Relaxed structures from a DFT study of F on O's site in amorphous In-Ga oxide (In:Ga = 1:1)

They can include metastable forms and reference structures, such as a clean host or a free molecule. Learned potentials proposed many of the starting structures, and made any amorphous part.

A periodic cell (FGa36In36O107, charge +1), relaxed in r2SCAN:
180
Lattice="13.1439 0 0 0 13.1439 0 0 0 13.1439" pbc="T T T"
O 2.538 2.193 0.019
O 13 3.983 0.21
In 10.501 7.394 0.203
O 5.679 7.504 0.175
O 3.762 12.754 0.173
Ga 12.743 9.994 0.392
In 2.703 10.758 0.446
O 12.694 0.887 0.53
O 9.636 5.431 0.499
Ga 7.966 0.362 0.59
Ga 5.474 3.493 0.597
In 7.447 6.389 0.628
O 12.25 6.441 0.924
In 8.052 10.127 0.87
Ga 8.349 3.192 1.02
O 6.993 4.427 1.041
O 11.345 11.415 0.985
O 8.715 8.09 1.063
O 0.877 11.253 1.289
In 0.841 2.45 1.401
O 3.32 7.651 1.375
In 11.351 4.383 1.453
O 7.32 1.767 1.603
In 3.697 0.916 1.794
O 7.911 12.073 1.777
Ga 11.959 12.955 1.853
O 4.672 2.769 2.032
O 9.861 3.072 1.959
In 5.222 8.568 1.965
O 12.424 9.072 1.993
O 4.166 10.576 2.116
O 10.337 0.447 2.594
O 6.726 6.917 2.642
O 1.876 1.047 2.676
O 1.802 3.868 2.741
O 6.843 9.695 2.656
O 12.324 2.767 2.816
O 5.289 0.384 3.039
In 12.283 7.336 3.028
In 6.075 11.655 3.046
O 9.534 10.026 3.115
In 0.239 10.51 3.163
O 4.12 5.465 3.265
In 2.7 7.091 3.286
In 8.369 8.185 3.291
Ga 6.007 2.144 3.376
O 11.55 5.305 3.386
Ga 10.613 2.131 3.468
O 12.745 12.466 3.469
O 1.958 9.287 3.615
In 9.338 12.05 3.557
O 6.698 3.916 3.672
Ga 5.954 5.577 3.671
Ga 3.296 3.89 3.794
O 0.827 6.475 3.843
Ga 3.537 10.295 3.86
O 10.333 7.474 3.953
O 4.372 8.388 3.96
In 0.248 4.359 4.052
In 1.239 0.276 4.475
O 4.424 2.669 4.58
O 9.681 3.53 4.628
Ga 10.128 5.568 4.596
O 2.563 11.755 4.672
O 8.292 5.74 4.767
O 12.616 9.281 4.763
O 7.482 12.036 4.764
O 7.263 1.825 4.857
O 5.072 10.841 4.854
In 10.512 9.45 4.953
Ga 7.859 3.697 5.122
O 10.818 1.288 5.173
O 8.259 8.704 5.344
O 10.43 11.538 5.303
O 5.7 6.165 5.408
O 2.293 4.369 5.458
O 12.809 3.223 5.638
In 1.359 8.993 5.602
O 2.772 7.306 5.707
Ga 4.612 7.626 5.685
Ga 6.935 0.36 5.857
In 6.861 10.216 5.864
Ga 11.408 12.916 6.005
O 2.13 1.458 6.065
Ga 3.96 1.813 6.113
O 5.087 0.349 6.224
O 0.109 12.895 6.199
O 10.761 5.308 6.289
In 7.475 6.83 6.339
In 10.886 3.032 6.434
In 3.761 11.791 6.475
Ga 2.444 5.766 6.68
O 5.889 8.441 6.714
O 7.247 4.251 6.914
O 2.713 9.989 6.878
In 1.147 3.223 7.023
O 10.712 8.923 6.993
O 0.78 8.265 7.421
O 9.176 2.29 7.513
O 7.704 13.058 7.504
O 4.001 5.847 7.621
O 5.36 11.19 7.721
O 10.952 0.054 7.804
Ga 0.969 0.337 7.752
O 4.051 2.615 7.791
O 1.063 5.207 7.77
O 7.757 10.074 7.781
Ga 12.253 8.623 7.92
In 5.325 4.314 8.039
O 8.691 7.172 8.02
Ga 9.19 9.008 8.007
O 2.837 13.027 8.177
In 10.532 5.62 8.254
Ga 9.262 0.525 8.427
Ga 8.187 3.497 8.448
O 11.571 3.751 8.371
Ga 2.377 8.872 8.364
O 0.515 1.974 8.545
In 5.866 9.393 8.715
Ga 6.39 12.4 8.651
O 12.006 6.955 8.88
O 4.094 8.383 8.854
O 0.406 12.209 8.946
Ga 3.929 1.187 9.168
O 5.75 0.821 9.332
O 6.013 6.121 9.329
O 11.974 9.741 9.326
O 8.979 4.891 9.42
Ga 0.529 6.017 9.403
In 11.59 11.857 9.409
O 6.663 3.366 9.503
Ga 4.034 6.595 9.47
O 2.066 7.055 9.472
O 9.501 11.992 9.605
Ga 12.267 2.776 9.755
O 1.789 9.756 9.843
O 9.236 9.067 9.878
O 8.856 1.49 10.021
In 2.14 11.733 9.986
O 3.936 4.784 10.15
In 7.911 7.066 10.066
O 6.705 11.291 10.129
F 0.481 4.243 10.286
Ga 8.466 10.716 10.436
O 6.535 8.615 10.548
O 3.03 2.024 10.564
In 11.373 8.278 10.647
O 11.843 1.135 10.671
O 3.883 12.706 10.651
In 6.934 1.673 10.916
In 5.87 4.728 11.04
O 11.01 3.401 11.157
O 0.022 6.795 11.224
O 9.983 6.843 11.255
In 1.896 8.217 11.278
Ga 10.061 1.779 11.466
O 3.894 7.439 11.466
O 11.9 11.786 11.539
In 9.49 4.754 11.554
In 2.919 3.808 11.722
O 7.535 5.785 11.724
O 1.413 12.832 11.678
Ga 2.926 0.731 11.949
In 5.368 11.784 11.922
Ga 12.847 0.199 11.961
O 5.586 2.811 12.029
Ga 5.308 8.789 11.953
O 3.917 10.131 11.953
O 8.984 10.754 12.237
O 6.798 0.116 12.328
O 8.606 2.88 12.302
O 11.42 9.075 12.538
O 2.099 5.615 12.619
Ga 10.407 11.83 12.602
O 9.656 0.406 12.767
Ga 0.276 5.698 12.769
O 1.22 9.379 12.769
O 4.554 4.895 12.91
O 6.242 10.153 13.001
Ga 3.752 6.525 13.132

A periodic cell (FGa36In36O107, charge +1), relaxed in HSE06:
180
Lattice="13.1439 0 0 0 13.1439 0 0 0 13.1439" pbc="T T T"
O 2.532 2.188 0.025
O 12.993 3.985 0.231
In 10.497 7.383 0.183
O 5.698 7.53 0.187
O 3.745 12.752 0.176
Ga 12.762 9.967 0.405
O 12.714 0.877 0.54
O 9.646 5.433 0.483
In 2.72 10.741 0.455
Ga 7.957 0.349 0.57
Ga 5.514 3.496 0.61
In 7.444 6.393 0.628
In 8.025 10.122 0.824
O 12.241 6.441 0.917
Ga 8.368 3.179 1.008
O 8.72 8.094 1.05
O 11.383 11.412 0.961
O 7.028 4.432 1.054
O 0.906 11.211 1.302
In 0.844 2.452 1.413
In 11.345 4.385 1.448
O 3.34 7.614 1.402
O 7.334 1.761 1.569
In 3.698 0.918 1.787
O 7.921 12.057 1.759
Ga 11.981 12.938 1.855
O 4.693 2.749 2.016
O 9.873 3.067 1.955
In 5.223 8.54 1.991
O 12.437 9.062 2.011
O 4.173 10.549 2.119
O 10.367 0.427 2.613
O 6.846 9.696 2.614
O 1.89 1.053 2.683
O 6.737 6.917 2.654
O 12.327 2.777 2.815
O 1.796 3.859 2.77
O 5.295 0.37 3.012
In 12.267 7.32 3.012
In 6.085 11.649 3.04
O 9.553 10.026 3.139
In 0.252 10.493 3.169
O 4.109 5.468 3.321
In 2.694 7.088 3.3
In 8.386 8.213 3.266
Ga 5.969 2.143 3.397
O 11.529 5.308 3.379
Ga 10.624 2.128 3.463
In 9.34 12.04 3.548
O 12.788 12.448 3.455
O 1.966 9.291 3.647
O 6.662 3.915 3.696
Ga 5.953 5.587 3.692
Ga 3.272 3.902 3.843
O 0.817 6.475 3.817
Ga 3.545 10.297 3.863
In 0.228 4.367 4.032
O 10.333 7.478 3.958
O 4.363 8.38 3.968
In 1.262 0.262 4.472
O 4.386 2.643 4.577
O 9.662 3.526 4.625
Ga 10.111 5.567 4.598
O 2.593 11.765 4.684
O 8.28 5.728 4.782
O 12.628 9.308 4.786
O 5.09 10.833 4.842
O 7.485 12.033 4.755
O 7.237 1.819 4.853
In 10.532 9.46 4.957
Ga 7.842 3.693 5.123
O 10.839 1.308 5.173
O 8.241 8.71 5.313
O 10.442 11.549 5.284
O 5.712 6.187 5.425
O 2.286 4.368 5.491
O 12.777 3.296 5.638
In 1.361 8.991 5.618
O 2.771 7.302 5.734
Ga 4.607 7.632 5.69
Ga 6.919 0.353 5.849
In 6.864 10.218 5.854
Ga 11.409 12.926 5.998
O 2.108 1.473 6.076
Ga 3.94 1.805 6.128
O 5.072 0.339 6.212
O 0.109 12.916 6.181
O 10.709 5.311 6.3
In 7.486 6.877 6.308
In 10.863 3.045 6.422
In 3.769 11.781 6.482
Ga 2.449 5.761 6.706
O 5.882 8.461 6.704
O 7.225 4.198 6.914
O 2.72 9.984 6.875
In 1.096 3.247 7.019
O 10.698 8.93 6.996
O 0.772 8.293 7.435
O 9.194 2.293 7.537
O 7.691 13.073 7.499
O 4 5.808 7.647
Ga 0.972 0.357 7.731
O 5.353 11.192 7.731
O 10.94 0.036 7.793
O 4.089 2.598 7.799
O 1.063 5.217 7.79
O 7.747 10.075 7.76
Ga 12.239 8.62 7.923
In 5.34 4.299 8.042
O 8.652 7.191 8.014
Ga 9.177 9.013 8.012
O 2.835 13.037 8.174
In 10.549 5.608 8.263
Ga 9.259 0.521 8.424
Ga 8.184 3.5 8.442
O 11.572 3.751 8.352
Ga 2.386 8.876 8.366
O 0.509 1.986 8.53
In 5.859 9.393 8.7
Ga 6.395 12.396 8.65
O 4.1 8.365 8.844
O 11.997 6.958 8.89
O 0.394 12.222 8.918
Ga 3.932 1.185 9.174
O 6.007 6.094 9.338
O 11.964 9.738 9.327
O 5.743 0.797 9.357
O 8.979 4.905 9.403
Ga 0.535 6.03 9.423
In 11.588 11.853 9.39
O 6.672 3.362 9.509
Ga 4.035 6.581 9.474
O 2.069 7.07 9.476
O 9.504 11.981 9.581
Ga 12.259 2.794 9.75
O 1.825 9.778 9.84
O 9.223 9.072 9.875
O 8.845 1.466 10.029
In 7.884 7.057 10.048
In 2.111 11.76 9.968
O 6.714 11.284 10.119
O 3.937 4.791 10.193
F 0.454 4.247 10.282
Ga 8.472 10.727 10.435
O 6.507 8.594 10.52
O 3.066 2.023 10.586
In 11.352 8.291 10.645
O 11.844 1.177 10.687
O 3.859 12.688 10.655
In 6.93 1.668 10.912
In 5.877 4.723 11.043
O 10.984 3.423 11.128
O 0.046 6.789 11.23
O 9.984 6.849 11.247
In 1.91 8.242 11.266
Ga 10.054 1.792 11.455
In 9.48 4.766 11.545
O 3.882 7.441 11.49
O 11.882 11.822 11.509
O 1.394 12.86 11.647
O 7.533 5.796 11.721
In 2.956 3.795 11.757
In 5.354 11.787 11.896
Ga 12.836 0.219 11.957
Ga 2.915 0.723 11.954
O 5.623 2.829 12.038
Ga 5.309 8.787 11.952
O 3.921 10.124 11.976
O 9.008 10.753 12.23
O 6.784 0.11 12.313
O 8.621 2.893 12.295
O 11.443 9.05 12.539
Ga 10.417 11.841 12.602
O 2.106 5.572 12.653
O 9.652 0.408 12.759
Ga 0.283 5.691 12.773
O 1.232 9.366 12.769
O 4.582 4.899 12.932
O 6.261 10.173 12.933
Ga 3.738 6.51 13.137

A periodic cell (FGa36In36O107, charge -1), relaxed in r2SCAN:
180
Lattice="13.1439 0 0 0 13.1439 0 0 0 13.1439" pbc="T T T"
O 2.548 2.118 0.023
In 10.479 7.336 0.109
O 5.762 7.537 0.175
O 3.775 12.678 0.202
O 12.888 3.877 0.343
Ga 12.781 9.972 0.331
O 9.568 5.386 0.499
In 2.722 10.74 0.492
Ga 7.95 0.362 0.633
O 12.712 0.799 0.611
Ga 5.377 3.586 0.605
In 7.442 6.36 0.63
In 8.081 10.114 0.852
O 12.135 6.343 0.952
O 8.728 8.078 1.014
O 11.359 11.331 0.984
Ga 8.321 3.203 1.063
O 6.946 4.413 1.083
O 3.29 7.688 1.268
O 0.896 11.165 1.34
In 0.811 2.392 1.444
In 11.326 4.36 1.609
O 7.35 1.755 1.696
In 3.688 0.881 1.788
O 7.93 12.053 1.782
In 5.22 8.599 1.902
O 12.585 8.953 1.876
Ga 12.04 12.794 1.914
O 4.625 2.769 2.022
O 9.844 3.023 2.007
O 4.097 10.522 2.198
O 10.431 0.37 2.622
O 1.783 3.838 2.644
O 6.741 6.905 2.646
O 6.866 9.692 2.606
O 1.866 0.967 2.672
In 12.202 7.262 2.944
O 5.325 0.364 2.962
O 12.352 2.691 2.979
In 6.041 11.615 3.039
O 4.192 5.412 3.094
O 9.554 9.988 3.093
In 2.811 7.036 3.191
In 0.329 10.286 3.218
In 8.348 8.163 3.254
Ga 6.05 2.117 3.363
Ga 10.626 2.067 3.494
Ga 3.391 3.777 3.549
O 11.635 5.238 3.54
O 12.787 12.233 3.514
In 9.352 12.012 3.551
O 6.666 3.931 3.705
Ga 5.944 5.618 3.732
O 0.87 6.452 3.692
O 1.93 9.091 3.8
O 10.232 7.354 3.852
O 4.472 8.402 3.881
Ga 3.49 10.129 4.042
In 0.382 4.239 4.229
In 1.254 0.148 4.464
O 4.466 2.564 4.484
Ga 10.118 5.538 4.645
O 12.459 8.887 4.593
O 9.676 3.548 4.651
O 2.62 11.696 4.71
O 8.258 5.72 4.804
O 5.176 10.834 4.833
O 7.529 12.062 4.757
O 7.315 1.831 4.851
In 10.467 9.388 4.95
Ga 7.848 3.713 5.128
O 10.726 1.279 5.201
O 2.428 4.133 5.183
O 8.319 8.71 5.337
O 10.448 11.497 5.297
O 5.618 6.273 5.444
O 2.941 7.083 5.447
In 0.924 7.824 5.424
Ga 4.571 7.918 5.715
Ga 6.956 0.378 5.857
In 6.951 10.247 5.855
O 2.174 1.262 6.012
Ga 3.906 1.839 6.048
O 12.815 3.338 5.954
Ga 11.37 12.911 6.015
O 5.123 0.373 6.193
O 0.041 13.015 6.161
Ga 2.574 5.511 6.325
O 10.635 5.306 6.399
In 7.447 6.821 6.351
O 3.434 9.576 6.397
In 3.858 11.812 6.42
In 10.82 3.014 6.469
O 0.784 5.98 6.544
O 6.016 8.455 6.748
O 7.241 4.292 6.926
O 10.755 9.075 7.028
O 0.838 8.899 7.195
Ga 1.016 0.735 7.548
O 9.125 2.32 7.544
O 7.692 13.066 7.521
O 4.206 2.63 7.702
In 0.339 4.212 7.73
O 3.72 5.647 7.704
O 10.895 0.126 7.79
O 7.769 10.159 7.792
O 5.3 11.206 7.829
Ga 2.555 9.073 7.944
In 5.335 4.379 7.984
O 8.678 7.244 8.036
Ga 12.354 8.915 7.95
Ga 9.2 9.077 7.995
O 2.943 0.008 8.142
In 10.524 5.783 8.344
Ga 9.223 0.561 8.463
Ga 8.149 3.531 8.48
O 11.484 3.812 8.536
O 0.481 2.23 8.55
In 5.833 9.363 8.689
Ga 6.39 12.403 8.687
O 4.04 8.29 8.791
O 0.405 12.586 8.819
O 11.96 7.251 8.852
Ga 4.022 1.308 9.065
O 5.906 6.087 9.271
O 5.783 0.821 9.389
O 8.943 4.94 9.423
O 12.098 9.953 9.409
O 2.137 10.083 9.407
In 11.662 12.059 9.428
O 6.621 3.396 9.526
Ga 3.767 6.533 9.452
Ga 0.394 6.103 9.627
O 1.88 7.215 9.593
O 9.544 12.113 9.669
O 9.311 9.201 9.845
In 2.113 12.049 9.804
Ga 12.289 2.74 9.932
O 8.816 1.549 10.049
In 7.828 6.964 10.033
O 3.777 4.781 10.203
O 6.749 11.307 10.161
Ga 8.519 10.802 10.43
O 3.143 1.973 10.541
O 6.557 8.593 10.492
In 11.245 8.412 10.586
O 11.779 1.087 10.736
O 3.923 12.63 10.723
In 6.904 1.725 10.974
F 0.612 3.484 10.953
In 5.712 4.744 11.037
In 2.32 8.764 11.003
O 10.948 3.374 11.236
O 9.824 6.888 11.186
O 12.699 6.426 11.271
O 3.934 7.389 11.413
Ga 10.004 1.763 11.517
In 9.432 4.742 11.561
O 11.934 11.789 11.577
O 1.42 12.905 11.636
In 2.708 3.721 11.668
O 7.439 5.716 11.717
Ga 3.003 0.694 11.943
Ga 5.394 8.725 11.947
In 5.398 11.769 11.915
Ga 12.864 0.202 12.022
O 3.929 9.989 11.96
O 5.546 2.841 12.073
O 9.015 10.764 12.236
O 6.78 0.146 12.376
O 8.552 2.854 12.355
O 11.429 9.029 12.515
O 1.223 9.569 12.502
O 1.957 5.524 12.622
Ga 10.432 11.841 12.627
O 9.642 0.396 12.813
Ga 0.135 5.537 12.769
O 4.474 4.952 12.91
Ga 3.521 6.502 13.034
O 6.256 10.166 12.975

A periodic cell (FGa36In36O107, charge -1), relaxed in HSE06:
180
Lattice="13.1439 0 0 0 13.1439 0 0 0 13.1439" pbc="T T T"
O 2.537 2.118 0.021
In 10.495 7.322 0.089
O 5.83 7.597 0.182
O 3.756 12.684 0.204
Ga 12.805 9.94 0.334
O 12.88 3.861 0.373
O 9.578 5.395 0.481
In 2.742 10.734 0.49
Ga 7.945 0.354 0.625
O 12.736 0.782 0.617
Ga 5.402 3.604 0.617
In 7.456 6.362 0.625
In 8.05 10.103 0.799
O 12.129 6.332 0.966
O 8.75 8.086 1
O 11.396 11.325 0.963
Ga 8.335 3.194 1.063
O 6.977 4.419 1.1
O 3.323 7.646 1.291
O 0.926 11.118 1.345
In 0.813 2.385 1.462
In 11.327 4.361 1.627
O 7.37 1.748 1.692
In 3.693 0.888 1.784
O 7.947 12.034 1.762
In 5.229 8.569 1.922
O 12.583 8.934 1.881
Ga 12.065 12.774 1.914
O 4.643 2.762 2.012
O 9.852 3.029 2.021
O 4.112 10.499 2.189
O 10.463 0.349 2.64
O 6.873 9.695 2.567
O 1.881 0.962 2.675
O 1.781 3.821 2.669
O 6.761 6.907 2.653
O 5.338 0.35 2.931
O 12.357 2.697 2.988
In 12.199 7.251 2.954
In 6.053 11.609 3.029
O 4.191 5.412 3.134
O 9.574 9.984 3.121
In 2.813 7.032 3.208
In 8.373 8.182 3.223
In 0.334 10.258 3.209
Ga 6.041 2.113 3.362
Ga 10.642 2.061 3.494
In 9.36 11.999 3.539
O 12.831 12.207 3.498
Ga 3.386 3.78 3.574
O 11.634 5.239 3.551
O 6.642 3.931 3.73
Ga 5.952 5.627 3.744
O 0.874 6.46 3.695
O 1.935 9.095 3.816
O 10.229 7.348 3.853
O 4.465 8.401 3.884
Ga 3.497 10.134 4.026
In 0.384 4.241 4.236
In 1.277 0.129 4.462
O 4.443 2.533 4.473
O 12.462 8.873 4.595
O 9.664 3.556 4.665
Ga 10.11 5.538 4.655
O 2.656 11.702 4.711
O 7.541 12.059 4.744
O 7.3 1.827 4.845
O 8.251 5.711 4.826
O 5.198 10.821 4.82
In 10.48 9.392 4.955
Ga 7.836 3.711 5.136
O 10.732 1.299 5.205
O 2.424 4.145 5.194
O 8.311 8.71 5.309
O 10.466 11.504 5.278
O 5.632 6.301 5.449
In 0.925 7.822 5.43
O 2.945 7.095 5.469
Ga 4.57 7.933 5.715
Ga 6.958 0.371 5.845
In 6.966 10.245 5.83
O 2.176 1.252 6.009
O 12.797 3.384 5.961
Ga 11.367 12.923 6.008
Ga 3.908 1.82 6.051
O 0.037 13.037 6.14
O 5.126 0.355 6.181
Ga 2.572 5.52 6.335
In 7.457 6.868 6.321
O 10.611 5.324 6.414
O 3.431 9.595 6.409
In 3.877 11.799 6.417
In 10.812 3.035 6.465
O 0.789 5.993 6.543
O 6.011 8.479 6.736
O 7.217 4.247 6.929
O 10.737 9.066 7.027
O 0.826 8.879 7.21
Ga 1.004 0.746 7.536
O 7.682 13.086 7.52
O 9.146 2.332 7.566
O 4.228 2.611 7.698
In 0.32 4.234 7.741
O 3.702 5.596 7.728
O 10.883 0.11 7.78
O 7.756 10.172 7.76
Ga 2.546 9.083 7.943
O 5.276 11.213 7.861
In 5.338 4.364 7.988
O 8.636 7.264 8.036
Ga 12.335 8.902 7.954
Ga 9.177 9.088 7.991
O 2.94 0.015 8.143
In 10.522 5.784 8.354
Ga 9.221 0.569 8.462
O 0.458 2.241 8.53
Ga 8.143 3.535 8.479
O 11.469 3.823 8.531
In 5.809 9.361 8.666
Ga 6.39 12.408 8.682
O 4.022 8.266 8.767
O 0.399 12.586 8.799
O 11.925 7.264 8.884
Ga 4.018 1.302 9.069
O 5.881 6.061 9.283
O 5.771 0.808 9.411
O 8.933 4.955 9.413
O 12.07 9.963 9.39
O 2.152 10.088 9.413
In 11.66 12.067 9.414
O 6.62 3.396 9.53
Ga 3.749 6.517 9.455
O 1.875 7.201 9.645
Ga 0.386 6.095 9.658
O 9.549 12.13 9.66
O 9.293 9.237 9.831
In 2.101 12.057 9.786
Ga 12.274 2.752 9.923
In 7.792 6.946 10.02
O 8.8 1.543 10.057
O 6.761 11.326 10.156
O 3.761 4.791 10.251
Ga 8.522 10.836 10.432
O 6.524 8.58 10.451
O 3.162 1.971 10.553
In 11.185 8.457 10.573
O 11.773 1.113 10.743
O 3.897 12.622 10.729
In 6.896 1.731 10.972
F 0.607 3.463 10.953
In 5.703 4.742 11.045
In 2.336 8.773 11.004
O 10.924 3.387 11.214
O 9.804 6.907 11.176
O 12.687 6.367 11.294
O 3.934 7.4 11.44
Ga 9.994 1.772 11.511
In 9.424 4.754 11.555
O 11.919 11.817 11.553
O 1.402 12.924 11.602
In 2.694 3.702 11.672
O 7.433 5.717 11.712
Ga 2.983 0.687 11.944
Ga 5.398 8.737 11.94
In 5.393 11.792 11.886
Ga 12.855 0.217 12.014
O 3.93 9.994 11.966
O 5.573 2.863 12.085
O 9.041 10.764 12.229
O 6.769 0.158 12.372
O 8.564 2.864 12.359
O 11.46 8.999 12.503
O 1.243 9.55 12.506
Ga 10.444 11.851 12.632
O 1.959 5.482 12.657
O 9.639 0.397 12.81
Ga 0.133 5.51 12.789
O 4.52 4.984 12.934
O 6.272 10.204 12.902
Ga 3.502 6.485 13.032

A periodic cell (Ga36In36O108), relaxed in r2SCAN:
180
Lattice="13.1439 0 0 0 13.1439 0 0 0 13.1439" pbc="T T T"
O 3.79 12.809 0.143
O 12.991 4.005 0.243
In 10.475 7.401 0.19
O 5.701 7.53 0.156
Ga 12.755 9.991 0.387
In 2.711 10.798 0.409
O 12.726 0.879 0.529
Ga 5.376 3.518 0.539
O 9.577 5.44 0.52
Ga 8.018 0.366 0.593
In 7.43 6.368 0.61
In 8.055 10.128 0.831
O 12.197 6.435 0.92
Ga 8.316 3.202 1.039
O 6.932 4.405 1.028
O 8.703 8.101 1.048
O 11.377 11.419 0.974
O 0.902 11.263 1.297
In 0.866 2.455 1.363
O 3.339 7.648 1.365
In 11.329 4.379 1.454
O 7.366 1.733 1.661
In 3.731 0.874 1.818
O 7.957 12.061 1.768
In 5.24 8.561 1.947
Ga 11.997 12.956 1.852
O 4.679 2.736 1.999
O 9.84 3.078 1.978
O 12.466 9.062 1.988
O 4.189 10.586 2.093
O 10.371 0.442 2.602
O 1.891 1.021 2.635
O 6.755 6.906 2.629
O 6.869 9.688 2.633
O 1.835 3.836 2.72
O 12.338 2.75 2.806
O 5.327 0.365 3.048
In 12.298 7.313 3.002
In 6.118 11.64 3.039
O 9.579 10.009 3.127
O 4.157 5.448 3.225
In 0.27 10.502 3.158
Ga 6.085 2.127 3.317
In 2.726 7.079 3.272
In 8.401 8.179 3.269
O 11.573 5.284 3.395
Ga 10.636 2.129 3.481
O 12.769 12.458 3.476
O 6.758 3.902 3.646
Ga 5.987 5.552 3.639
O 1.988 9.276 3.605
In 9.383 12.032 3.553
Ga 3.341 3.867 3.756
O 0.849 6.446 3.793
Ga 3.569 10.285 3.836
O 4.406 8.38 3.943
In 0.28 4.33 4.03
O 10.364 7.459 3.954
In 1.273 0.266 4.46
O 4.498 2.668 4.538
Ga 10.168 5.547 4.617
O 9.728 3.512 4.653
O 2.594 11.74 4.654
O 7.314 1.81 4.84
O 8.332 5.718 4.765
O 12.647 9.286 4.763
O 5.1 10.831 4.84
O 7.523 12.017 4.755
In 10.544 9.431 4.963
Ga 7.899 3.681 5.115
O 10.865 1.28 5.189
O 8.275 8.685 5.324
O 10.469 11.524 5.309
O 2.344 4.355 5.408
O 5.735 6.152 5.374
O 12.856 3.214 5.636
In 1.391 9.013 5.596
O 2.787 7.301 5.658
Ga 4.633 7.598 5.671
Ga 6.989 0.349 5.846
In 6.884 10.2 5.853
O 2.209 1.451 5.981
Ga 11.455 12.902 6.005
Ga 4.03 1.802 6.06
O 5.142 0.331 6.208
O 0.16 12.878 6.203
O 10.783 5.289 6.318
In 7.503 6.817 6.32
In 10.954 3.017 6.474
In 3.785 11.787 6.465
Ga 2.46 5.756 6.629
O 5.905 8.424 6.699
O 7.263 4.234 6.898
O 2.729 9.992 6.888
In 1.233 3.181 6.991
O 10.731 8.873 6.996
O 0.803 8.25 7.396
O 9.214 2.29 7.521
O 7.761 13.053 7.494
O 4.025 5.862 7.56
O 4.092 2.6 7.743
O 1.096 5.175 7.703
O 5.397 11.183 7.703
O 10.999 0.029 7.805
Ga 0.989 0.31 7.779
O 7.781 10.057 7.765
Ga 12.272 8.543 7.926
In 5.333 4.315 8.018
O 8.681 7.161 8.021
Ga 9.209 8.984 8.015
O 2.869 12.998 8.144
In 10.57 5.577 8.293
Ga 9.316 0.53 8.436
Ga 8.194 3.491 8.437
O 11.619 3.737 8.428
Ga 2.366 8.858 8.367
O 0.591 1.959 8.509
Ga 6.439 12.391 8.633
In 5.872 9.379 8.692
O 4.091 8.371 8.823
O 12.055 6.894 8.893
O 0.444 12.181 8.976
Ga 3.973 1.159 9.127
O 5.8 0.81 9.316
O 5.99 6.099 9.32
O 11.992 9.69 9.315
O 8.974 4.886 9.417
Ga 0.582 5.859 9.418
Ga 4.015 6.59 9.435
In 11.621 11.799 9.385
O 6.668 3.359 9.488
O 2.049 7.016 9.469
O 9.536 11.983 9.592
Ga 12.437 2.933 9.884
O 9.247 9.061 9.879
O 1.798 9.729 9.855
O 8.913 1.489 10.035
In 2.186 11.701 10.014
O 3.885 4.784 10.086
In 7.887 7.037 10.054
O 6.74 11.29 10.117
O 0.614 4.242 10.417
Ga 8.496 10.713 10.425
O 3.056 2.012 10.479
O 6.525 8.605 10.524
O 3.918 12.718 10.625
O 11.945 1.257 10.724
In 11.414 8.235 10.663
In 6.982 1.682 10.919
In 5.786 4.695 11.031
O 11.002 3.473 11.227
O 9.959 6.841 11.258
O 13.123 6.885 11.269
In 1.844 8.161 11.286
In 2.549 3.858 11.447
Ga 10.125 1.818 11.476
O 3.886 7.47 11.456
O 11.918 11.831 11.508
In 9.437 4.754 11.57
O 7.489 5.756 11.703
O 1.465 12.819 11.695
Ga 12.899 0.221 11.946
Ga 2.952 0.793 11.915
Ga 5.297 8.802 11.932
O 3.935 10.182 11.928
In 5.401 11.813 11.9
O 5.612 2.784 12.016
O 9.01 10.779 12.225
O 6.849 0.118 12.332
O 8.598 2.856 12.327
O 11.405 9.095 12.541
O 2.055 5.706 12.586
Ga 10.441 11.846 12.591
Ga 0.227 5.699 12.732
O 1.227 9.425 12.734
O 9.705 0.424 12.773
O 4.533 4.922 12.847
O 2.452 2.281 13.027
O 6.255 10.169 12.965
Ga 3.723 6.522 13.103
